Relaxed structures: Fm-3m Cu(111) on Ibam SiSe2(100)

21 cells of Cu(111) on 2 of SiSe2(100), with [14-5] along [01-1]; the film is strained by +1.2% and −3.7% in the plane and +1.0% along its normal. The learned potential PET-MAD placed the film on the substrate, for up to three pairs of terminations. DFT then relaxed up to 6 Å on each side of the interface, with the rest of the substrate held and the rest of the film rigid, and the same atoms of each slab alone.

The interface (Cu126Se48Si24), relaxed in r2SCAN+rVV10:
198
Lattice="5.8508 9.6415 0 -5.8508 9.6415 0 0 0 43.2" pbc="T T F"
Se 0.01 3.614 6.6
Se -2.918 6.03 6.618
Se 2.932 6.03 6.618
Se 0.01 13.256 6.6
Si -1.452 4.814 7.872
Si 1.473 4.811 7.874
Si -1.452 14.456 7.872
Si 1.473 14.452 7.874
Se 0.011 6.028 9.132
Se -2.913 13.224 9.118
Se 2.938 13.224 9.118
Se 0.011 15.669 9.132
Se -0.002 1.191 9.67
Se -2.926 8.455 9.666
Se 2.924 8.455 9.666
Se -0.002 10.833 9.67
Si -4.389 9.642 10.953
Si -1.464 9.641 10.954
Si 1.462 9.642 10.953
Si 4.387 9.641 10.954
Se 0 8.445 12.23
Se -2.925 10.838 12.23
Se 2.925 10.838 12.23
Se 0 18.087 12.23
Se 0 3.625 12.668
Se -2.925 6.017 12.668
Se 2.925 6.017 12.668
Se 0 13.266 12.668
Si -1.463 4.821 13.951
Si 1.463 4.821 13.951
Si -1.463 14.462 13.951
Si 1.463 14.462 13.951
Se 0 6.017 15.234
Se -2.925 13.266 15.234
Se 2.925 13.266 15.234
Se 0 15.659 15.234
Se 0 1.196 15.672
Se -2.925 8.445 15.672
Se 2.925 8.445 15.672
Se 0 10.838 15.672
Si -4.388 9.642 16.955
Si -1.463 9.642 16.955
Si 1.463 9.642 16.955
Si 4.388 9.642 16.955
Se 0 8.445 18.238
Se -2.925 10.838 18.238
Se 2.925 10.838 18.238
Se 0 18.087 18.238
Se 0 3.625 18.676
Se -2.925 6.017 18.676
Se 2.925 6.017 18.676
Se 0 13.266 18.676
Si -1.468 4.814 19.96
Si 1.46 4.823 19.956
Si -1.464 14.462 19.959
Si 1.46 14.465 19.962
Se -0.006 5.996 21.25
Se -2.93 13.285 21.251
Se 2.918 13.283 21.261
Se -0.005 15.643 21.258
Se 2.876 8.384 21.549
Se -0.101 1.268 21.574
Se -3.025 8.437 21.581
Se -0.065 10.848 21.578
Si -1.543 9.641 22.822
Si 1.378 9.566 22.803
Si 4.305 9.644 22.82
Si -4.469 9.703 22.821
Se -0.116 8.26 24.052
Se -2.972 11.004 24.077
Se 2.804 10.851 24.166
Se -0.062 18.055 24.166
Cu -1.169 4.334 26.345
Cu -2.838 6.153 26.35
Cu 0.468 8.927 26.348
Cu 2.983 9.393 26.311
Cu 5.544 9.832 26.313
Cu -2.014 14.897 26.343
Cu 0.493 2.511 26.365
Cu 1.333 4.797 26.362
Cu -0.345 6.597 26.369
Cu 2.174 7.081 26.361
Cu -4.48 7.976 26.384
Cu -2.021 8.438 26.41
Cu -3.647 10.302 26.358
Cu -1.16 10.792 26.412
Cu 1.3 11.256 26.385
Cu 3.877 11.7 26.365
Cu -2.846 12.635 26.379
Cu -0.342 13.078 26.357
Cu 2.168 13.534 26.383
Cu 0.5 15.341 26.381
Cu -1.206 17.173 26.366
Cu -0.861 2.899 28.428
Cu 1.654 3.353 28.428
Cu -2.521 4.734 28.429
Cu -0.014 5.193 28.426
Cu 2.488 5.655 28.427
Cu -1.684 7.027 28.435
Cu 0.808 7.495 28.414
Cu 3.319 7.967 28.404
Cu -3.37 8.88 28.436
Cu -0.863 9.329 28.436
Cu 1.643 9.784 28.399
Cu 4.165 10.235 28.386
Cu -5.033 10.696 28.392
Cu -2.533 11.169 28.45
Cu -0.02 11.629 28.445
Cu 2.496 12.074 28.428
Cu -1.691 13.464 28.428
Cu 0.819 13.914 28.439
Cu -0.854 15.761 28.423
Cu 1.653 16.212 28.429
Cu -0.021 18.047 28.429
Cu -0.551 1.451 30.475
Cu 0.288 3.749 30.488
Cu -1.381 5.588 30.498
Cu 1.123 6.051 30.493
Cu 3.631 6.513 30.483
Cu -3.053 7.429 30.487
Cu -0.544 7.886 30.5
Cu 1.959 8.344 30.484
Cu 4.463 8.803 30.493
Cu -4.731 9.263 30.499
Cu -2.219 9.722 30.505
Cu 0.293 10.178 30.492
Cu 2.799 10.632 30.481
Cu -3.901 11.553 30.5
Cu -1.383 12.016 30.501
Cu 1.131 12.472 30.5
Cu 3.632 12.931 30.501
Cu -3.057 13.851 30.498
Cu -0.548 14.314 30.494
Cu 1.963 14.772 30.496
Cu 0.29 16.61 30.503
Cu 0.59 2.325 32.575
Cu -1.082 4.162 32.575
Cu 1.426 4.621 32.575
Cu -2.753 5.998 32.575
Cu -0.246 6.458 32.575
Cu 2.261 6.917 32.575
Cu -4.425 7.835 32.575
Cu -1.918 8.294 32.575
Cu 0.59 8.753 32.575
Cu 3.097 9.212 32.575
Cu 5.605 9.671 32.575
Cu -3.589 10.13 32.575
Cu -1.082 10.59 32.575
Cu 1.426 11.049 32.575
Cu 3.933 11.508 32.575
Cu -2.753 12.426 32.575
Cu -0.246 12.885 32.575
Cu 2.261 13.344 32.575
Cu -1.918 14.722 32.575
Cu 0.59 15.181 32.575
Cu -1.082 17.017 32.575
Cu -0.787 2.75 34.622
Cu 1.72 3.209 34.622
Cu -2.459 4.586 34.622
Cu 0.049 5.045 34.622
Cu 2.556 5.505 34.622
Cu -1.623 6.882 34.622
Cu 0.885 7.341 34.622
Cu 3.392 7.8 34.622
Cu -3.294 8.718 34.622
Cu -0.787 9.177 34.622
Cu 1.72 9.637 34.622
Cu 4.228 10.096 34.622
Cu -4.966 10.555 34.622
Cu -2.459 11.014 34.622
Cu 0.049 11.473 34.622
Cu 2.556 11.932 34.622
Cu -1.623 13.309 34.622
Cu 0.885 13.769 34.622
Cu -0.787 15.605 34.622
Cu 1.72 16.064 34.622
Cu 0.049 17.901 34.622
Cu -0.487 1.341 36.666
Cu 0.348 3.637 36.666
Cu -1.323 5.474 36.666
Cu 1.184 5.933 36.666
Cu 3.692 6.392 36.666
Cu -2.995 7.31 36.666
Cu -0.487 7.769 36.666
Cu 2.02 8.228 36.666
Cu 4.528 8.687 36.666
Cu -4.667 9.146 36.666
Cu -2.159 9.606 36.666
Cu 0.348 10.065 36.666
Cu 2.856 10.524 36.666
Cu -3.831 11.442 36.666
Cu -1.323 11.901 36.666
Cu 1.184 12.36 36.666
Cu 3.692 12.819 36.666
Cu -2.995 13.738 36.666
Cu -0.487 14.197 36.666
Cu 2.02 14.656 36.666
Cu 0.348 16.492 36.666

The strained slab of Fm-3m Cu(111) alone (Cu126), relaxed in r2SCAN+rVV10:
126
Lattice="5.8508 9.6415 0 -5.8508 9.6415 0 0 0 24" pbc="T T F"
Cu 0.493 2.498 6.821
Cu -1.179 4.335 6.821
Cu 1.329 4.794 6.821
Cu -2.85 6.171 6.821
Cu -0.343 6.63 6.821
Cu 2.165 7.089 6.821
Cu -4.522 8.008 6.821
Cu -2.014 8.467 6.821
Cu 0.493 8.926 6.821
Cu 3 9.385 6.821
Cu 5.508 9.844 6.82
Cu -3.686 10.303 6.821
Cu -1.179 10.762 6.821
Cu 1.329 11.222 6.821
Cu 3.836 11.681 6.821
Cu -2.851 12.599 6.821
Cu -0.343 13.058 6.821
Cu 2.165 13.517 6.821
Cu -2.014 14.894 6.821
Cu 0.493 15.354 6.821
Cu -1.179 17.19 6.821
Cu -0.865 2.902 8.882
Cu 1.642 3.361 8.881
Cu -2.537 4.738 8.881
Cu -0.029 5.197 8.881
Cu 2.478 5.656 8.881
Cu -1.701 7.034 8.881
Cu 0.807 7.493 8.881
Cu 3.314 7.952 8.882
Cu -3.372 8.87 8.881
Cu -0.865 9.329 8.881
Cu 1.643 9.789 8.881
Cu 4.15 10.248 8.881
Cu -5.044 10.707 8.881
Cu -2.537 11.166 8.881
Cu -0.029 11.625 8.881
Cu 2.479 12.084 8.881
Cu -1.701 13.461 8.881
Cu 0.807 13.921 8.881
Cu -0.865 15.757 8.881
Cu 1.643 16.216 8.881
Cu -0.029 18.052 8.881
Cu -0.553 1.463 10.948
Cu 0.282 3.759 10.948
Cu -1.389 5.595 10.948
Cu 1.118 6.054 10.948
Cu 3.626 6.513 10.948
Cu -3.061 7.431 10.948
Cu -0.554 7.891 10.948
Cu 1.954 8.35 10.948
Cu 4.462 8.809 10.948
Cu -4.733 9.268 10.948
Cu -2.225 9.727 10.948
Cu 0.282 10.186 10.948
Cu 2.79 10.645 10.947
Cu -3.897 11.563 10.948
Cu -1.389 12.023 10.948
Cu 1.118 12.482 10.948
Cu 3.626 12.941 10.948
Cu -3.061 13.859 10.948
Cu -0.553 14.318 10.948
Cu 1.954 14.777 10.948
Cu 0.282 16.614 10.948
Cu 0.583 2.33 13.025
Cu -1.089 4.167 13.025
Cu 1.418 4.626 13.025
Cu -2.761 6.003 13.025
Cu -0.253 6.462 13.025
Cu 2.254 6.921 13.025
Cu -4.433 7.84 13.025
Cu -1.925 8.299 13.025
Cu 0.583 8.758 13.025
Cu 3.09 9.217 13.025
Cu 5.597 9.676 13.025
Cu -3.597 10.135 13.025
Cu -1.089 10.594 13.025
Cu 1.418 11.053 13.025
Cu 3.926 11.512 13.025
Cu -2.761 12.431 13.025
Cu -0.253 12.89 13.025
Cu 2.254 13.349 13.025
Cu -1.925 14.726 13.025
Cu 0.583 15.185 13.025
Cu -1.089 17.022 13.025
Cu -0.794 2.754 15.072
Cu 1.713 3.213 15.072
Cu -2.466 4.591 15.072
Cu 0.042 5.05 15.072
Cu 2.549 5.509 15.072
Cu -1.63 6.886 15.072
Cu 0.877 7.346 15.072
Cu 3.385 7.805 15.072
Cu -3.302 8.723 15.072
Cu -0.794 9.182 15.072
Cu 1.713 9.641 15.072
Cu 4.221 10.1 15.072
Cu -4.973 10.559 15.072
Cu -2.466 11.018 15.072
Cu 0.042 11.478 15.072
Cu 2.549 11.937 15.072
Cu -1.63 13.314 15.072
Cu 0.877 13.773 15.072
Cu -0.794 15.61 15.072
Cu 1.713 16.069 15.072
Cu 0.042 17.905 15.072
Cu -0.495 1.346 17.116
Cu 0.341 3.642 17.116
Cu -1.331 5.478 17.116
Cu 1.177 5.937 17.116
Cu 3.684 6.396 17.116
Cu -3.002 7.315 17.116
Cu -0.495 7.774 17.116
Cu 2.013 8.233 17.116
Cu 4.52 8.692 17.116
Cu -4.674 9.151 17.116
Cu -2.166 9.61 17.116
Cu 0.341 10.069 17.116
Cu 2.849 10.529 17.116
Cu -3.838 11.447 17.116
Cu -1.331 11.906 17.116
Cu 1.177 12.365 17.116
Cu 3.684 12.824 17.116
Cu -3.002 13.742 17.116
Cu -0.495 14.201 17.116
Cu 2.013 14.661 17.116
Cu 0.341 16.497 17.116
